Relaxed structures: Pm-3m HoMg(100) on Cmcm Ta3N5(110)

4 cells of HoMg(100) on 1 of Ta3N5(110), with [011] along [1-10]; the film is strained by +2.9% and −3.5% in the plane and +0.9% along its normal. The learned potential PET-MAD placed the film on the substrate, for up to three pairs of terminations. DFT then relaxed up to 6 Å on each side of the interface, with the rest of the substrate held and the rest of the film rigid, and the same atoms of each slab alone.

The interface (16 Ho, 16 Mg, 70 N and 42 Ta atoms), relaxed in r2SCAN+rVV10:
144
Lattice="5.4743 0 0 0 10.272 0 0 0 53.76" pbc="T T F"
N 0.017 5.902 7.41
N 0.022 9.509 7.412
N 0.725 2.568 7.714
Ta 0.86 7.705 7.946
Ta 1.366 0.642 8.131
Ta 1.364 4.5 8.131
N 2.427 9.009 8.249
N 2.422 6.398 8.253
N 3.302 1.212 8.613
N 3.303 3.927 8.608
Ta 4.069 5.758 8.889
Ta 4.071 9.65 8.891
Ta 4.644 2.568 9.166
N 5.16 7.705 9.437
N 0.367 0.751 9.699
N 0.366 4.384 9.698
N 3.914 5.898 11.004
N 3.913 9.512 11.004
N 4.569 2.568 11.26
Ta 4.955 7.702 11.463
Ta 0.092 0.607 11.691
Ta 0.092 4.526 11.691
N 0.919 6.36 12.044
N 0.922 9.046 12.045
N 1.83 1.224 12.312
N 1.83 3.912 12.312
Ta 2.659 5.753 12.625
Ta 2.659 9.655 12.625
Ta 3.265 2.568 12.855
N 3.649 7.704 13
N 4.333 0.757 13.258
N 4.333 4.379 13.258
N 2.53 5.893 14.647
N 2.53 9.515 14.647
N 3.214 2.568 14.906
Ta 3.597 7.704 15.051
Ta 4.203 0.617 15.28
Ta 4.203 4.519 15.28
N 5.033 6.36 15.594
N 5.033 9.048 15.594
N 0.459 1.224 15.935
N 0.459 3.912 15.935
Ta 1.289 5.753 16.249
Ta 1.289 9.655 16.249
Ta 1.895 2.568 16.478
N 2.278 7.704 16.623
N 2.962 0.757 16.882
N 2.962 4.379 16.882
N 1.159 5.893 18.271
N 1.159 9.515 18.271
N 1.843 2.568 18.529
Ta 2.226 7.704 18.674
Ta 2.832 0.617 18.904
Ta 2.832 4.519 18.904
N 3.662 6.36 19.218
N 3.662 9.048 19.218
N 4.563 1.224 19.558
N 4.563 3.912 19.558
Ta 5.392 5.753 19.872
Ta 5.392 9.655 19.872
Ta 0.524 2.568 20.101
N 0.907 7.704 20.247
N 1.591 0.757 20.505
N 1.591 4.379 20.505
N 5.263 5.893 21.894
N 5.263 9.515 21.894
N 0.472 2.568 22.153
Ta 0.856 7.704 22.298
Ta 1.462 0.617 22.527
Ta 1.462 4.519 22.527
N 2.291 6.36 22.841
N 2.291 9.048 22.841
N 3.192 1.224 23.182
N 3.192 3.912 23.182
Ta 4.021 5.753 23.495
Ta 4.021 9.655 23.495
Ta 4.627 2.568 23.725
N 5.011 7.704 23.87
N 0.221 0.757 24.129
N 0.221 4.379 24.129
N 3.892 5.893 25.517
N 3.892 9.515 25.517
N 4.576 2.568 25.776
Ta 4.959 7.704 25.921
Ta 0.091 0.617 26.151
Ta 0.091 4.519 26.151
N 0.921 6.366 26.448
N 0.921 9.042 26.448
N 1.832 1.194 26.764
N 1.832 3.942 26.764
Ta 2.67 5.844 27.11
Ta 2.67 9.564 27.11
Ta 3.182 2.568 27.226
N 3.625 7.704 27.535
N 4.332 0.677 27.78
N 4.333 4.458 27.78
N 3.079 2.568 29.203
N 2.36 5.908 29.165
N 2.359 9.5 29.165
Ta 4.055 0.504 29.754
Ta 4.056 4.631 29.754
Ta 3.293 7.704 29.916
Ta 1.794 2.567 30.628
Ta 1.059 5.564 30.639
Ta 1.059 9.844 30.639
N 0.161 1.337 30.691
N 0.161 3.801 30.696
N 4.613 6.342 30.812
N 4.613 9.066 30.813
N 1.975 7.704 31.399
N 2.821 1.056 31.468
N 2.821 4.08 31.468
Ho 4.486 2.568 32.278
Ho 0.081 7.704 32.581
Ho 2.989 5.851 32.753
Ho 2.989 9.557 32.753
Mg 0.163 0.07 34.595
Mg 0.163 5.067 34.595
Mg 2.323 2.568 34.658
Mg 2.62 7.704 35.124
Ho 5.279 2.568 36.524
Ho 5.395 7.704 36.532
Ho 2.718 0.078 36.627
Ho 2.718 5.058 36.627
Mg 5.408 0 38.44
Mg 2.671 2.568 38.44
Mg 5.408 5.136 38.44
Mg 2.671 7.704 38.44
Ho 2.671 0 40.338
Ho 5.408 2.568 40.338
Ho 2.671 5.136 40.338
Ho 5.408 7.704 40.338
Mg 5.411 0 42.246
Mg 2.674 2.568 42.246
Mg 5.411 5.136 42.246
Mg 2.674 7.704 42.246
Ho 5.41 2.567 44.191
Ho 2.673 5.135 44.191
Ho 5.41 7.703 44.191
Ho 2.673 10.271 44.191
Mg 5.413 0 46.18
Mg 2.675 2.568 46.18
Mg 5.413 5.136 46.18
Mg 2.675 7.704 46.18

The strained slab of Pm-3m HoMg(100) alone (16 Ho and 16 Mg atoms), relaxed in r2SCAN+rVV10:
32
Lattice="5.4743 0 0 0 10.272 0 0 0 26.88" pbc="T T F"
Ho 2.636 0 6.841
Ho 5.373 2.568 6.841
Ho 2.636 5.136 6.841
Ho 5.373 7.704 6.841
Mg 5.373 0 8.656
Mg 2.636 2.568 8.656
Mg 5.373 5.136 8.656
Mg 2.636 7.704 8.656
Ho 2.636 0 10.521
Ho 5.373 2.568 10.521
Ho 2.636 5.136 10.521
Ho 5.373 7.704 10.521
Mg 5.372 0 12.441
Mg 2.635 2.568 12.441
Mg 5.372 5.136 12.441
Mg 2.635 7.704 12.441
Ho 2.635 0 14.339
Ho 5.372 2.568 14.339
Ho 2.635 5.136 14.339
Ho 5.372 7.704 14.339
Mg 5.375 0 16.247
Mg 2.638 2.568 16.247
Mg 5.375 5.136 16.247
Mg 2.638 7.704 16.247
Ho 5.375 2.567 18.192
Ho 2.637 5.135 18.192
Ho 5.375 7.703 18.192
Ho 2.637 10.271 18.192
Mg 5.377 0 20.181
Mg 2.64 2.568 20.181
Mg 5.377 5.136 20.181
Mg 2.64 7.704 20.181

The interface (16 Ho, 16 Mg, 70 N and 42 Ta atoms), relaxed in r2SCAN+rVV10:
144
Lattice="5.4743 0 0 0 10.272 0 0 0 53.76" pbc="T T F"
N 0.017 5.902 7.355
N 0.022 9.509 7.358
N 0.725 2.568 7.659
Ta 0.86 7.705 7.891
Ta 1.366 0.642 8.077
Ta 1.364 4.5 8.076
N 2.422 6.398 8.199
N 2.427 9.009 8.194
N 3.302 1.212 8.559
N 3.303 3.927 8.554
Ta 4.069 5.758 8.835
Ta 4.071 9.65 8.836
Ta 4.644 2.568 9.111
N 5.16 7.705 9.383
N 0.367 0.751 9.645
N 0.366 4.384 9.644
N 3.914 5.898 10.95
N 3.913 9.512 10.949
N 4.569 2.568 11.205
Ta 4.955 7.702 11.409
Ta 0.092 0.607 11.637
Ta 0.092 4.526 11.637
N 0.919 6.36 11.99
N 0.922 9.046 11.99
N 1.83 1.224 12.257
N 1.83 3.912 12.257
Ta 2.659 5.753 12.571
Ta 2.659 9.655 12.571
Ta 3.265 2.568 12.8
N 3.649 7.704 12.945
N 4.333 0.757 13.204
N 4.333 4.379 13.204
N 2.53 5.893 14.593
N 2.53 9.515 14.593
N 3.214 2.568 14.851
Ta 3.597 7.704 14.996
Ta 4.203 0.617 15.226
Ta 4.203 4.519 15.226
N 5.033 6.36 15.54
N 5.033 9.048 15.54
N 0.459 1.224 15.88
N 0.459 3.912 15.88
Ta 1.289 5.753 16.194
Ta 1.289 9.655 16.194
Ta 1.895 2.568 16.423
N 2.278 7.704 16.569
N 2.962 0.757 16.827
N 2.962 4.379 16.827
N 1.159 5.893 18.216
N 1.159 9.515 18.216
N 1.843 2.568 18.475
Ta 2.226 7.704 18.62
Ta 2.832 0.617 18.849
Ta 2.832 4.519 18.849
N 3.662 6.36 19.163
N 3.662 9.048 19.163
N 4.563 1.224 19.504
N 4.563 3.912 19.504
Ta 5.392 5.753 19.818
Ta 5.392 9.655 19.818
Ta 0.524 2.568 20.047
N 0.907 7.704 20.192
N 1.591 0.757 20.451
N 1.591 4.379 20.451
N 5.263 5.893 21.84
N 5.263 9.515 21.84
N 0.472 2.568 22.098
Ta 0.856 7.704 22.243
Ta 1.462 0.617 22.473
Ta 1.462 4.519 22.473
N 2.291 6.36 22.786
N 2.291 9.048 22.786
N 3.192 1.224 23.127
N 3.192 3.912 23.127
Ta 4.021 5.753 23.441
Ta 4.021 9.655 23.441
Ta 4.627 2.568 23.67
N 5.011 7.704 23.815
N 0.221 0.757 24.074
N 0.221 4.379 24.074
N 3.892 5.893 25.463
N 3.892 9.515 25.463
N 4.576 2.568 25.722
Ta 4.959 7.704 25.867
Ta 0.091 0.617 26.096
Ta 0.091 4.519 26.096
N 0.926 6.362 26.402
N 0.917 9.049 26.405
N 1.823 1.227 26.727
N 1.829 3.917 26.736
Ta 2.66 5.761 27.041
Ta 2.655 9.653 27.031
Ta 3.261 2.579 27.262
N 3.634 7.705 27.462
N 4.307 0.75 27.702
N 4.334 4.383 27.727
N 2.459 5.852 29.088
N 2.463 9.546 29.057
N 3.159 2.596 29.333
Ta 3.502 7.704 29.54
Ta 4.077 0.662 29.713
Ta 4.03 4.57 29.753
N 4.943 6.4 30.081
N 0.389 1.253 30.224
N 4.813 9.111 30.44
Ta 1.22 5.769 30.642
Ta 1.289 9.684 30.622
N 0.255 3.954 30.683
Ta 1.79 2.563 30.808
N 2.055 7.729 30.96
N 2.781 0.749 31.342
N 2.86 4.344 31.488
Mg 4.695 3.675 32.511
Mg 4.211 9.407 32.539
Mg 1.842 7.454 32.95
Mg 2.077 1.158 33.263
Ho 2.03 4.307 33.806
Ho 4.743 6.787 34.807
Ho 4.844 1.473 34.975
Ho 2.067 9.221 35.309
Mg 4.761 4.156 36.619
Mg 2.078 1.759 36.658
Mg 2.022 6.476 36.662
Mg 4.789 9.229 36.921
Ho 4.777 1.552 38.656
Ho 2.04 4.12 38.656
Ho 4.777 6.688 38.656
Ho 2.04 9.256 38.656
Mg 2.04 1.552 40.554
Mg 4.777 4.12 40.554
Mg 2.04 6.688 40.554
Mg 4.777 9.256 40.554
Ho 4.777 1.551 42.489
Ho 2.04 4.119 42.489
Ho 4.777 6.687 42.489
Ho 2.04 9.255 42.489
Mg 2.044 1.553 44.42
Mg 4.781 4.121 44.42
Mg 2.044 6.689 44.42
Mg 4.781 9.257 44.42
Ho 4.782 1.551 46.294
Ho 2.045 4.119 46.294
Ho 4.782 6.687 46.294
Ho 2.045 9.255 46.294

The strained slab of Pm-3m HoMg(100) alone (16 Ho and 16 Mg atoms), relaxed in r2SCAN+rVV10:
32
Lattice="5.4743 0 0 0 10.272 0 0 0 26.88" pbc="T T F"
Mg 1.947 1.592 6.736
Mg 4.684 4.16 6.736
Mg 1.947 6.728 6.736
Mg 4.684 9.296 6.736
Ho 4.683 1.592 8.744
Ho 1.946 4.16 8.744
Ho 4.683 6.728 8.744
Ho 1.946 9.296 8.744
Mg 1.945 1.592 10.657
Mg 4.683 4.16 10.657
Mg 1.945 6.728 10.657
Mg 4.683 9.296 10.657
Ho 4.681 1.592 12.542
Ho 1.944 4.16 12.542
Ho 4.681 6.728 12.542
Ho 1.944 9.296 12.542
Mg 1.944 1.592 14.44
Mg 4.681 4.16 14.44
Mg 1.944 6.728 14.44
Mg 4.681 9.296 14.44
Ho 4.682 1.591 16.375
Ho 1.945 4.159 16.375
Ho 4.682 6.727 16.375
Ho 1.945 9.295 16.375
Mg 1.949 1.593 18.305
Mg 4.686 4.161 18.305
Mg 1.949 6.729 18.305
Mg 4.686 9.297 18.305
Ho 4.686 1.591 20.18
Ho 1.949 4.159 20.18
Ho 4.686 6.727 20.18
Ho 1.949 9.295 20.18
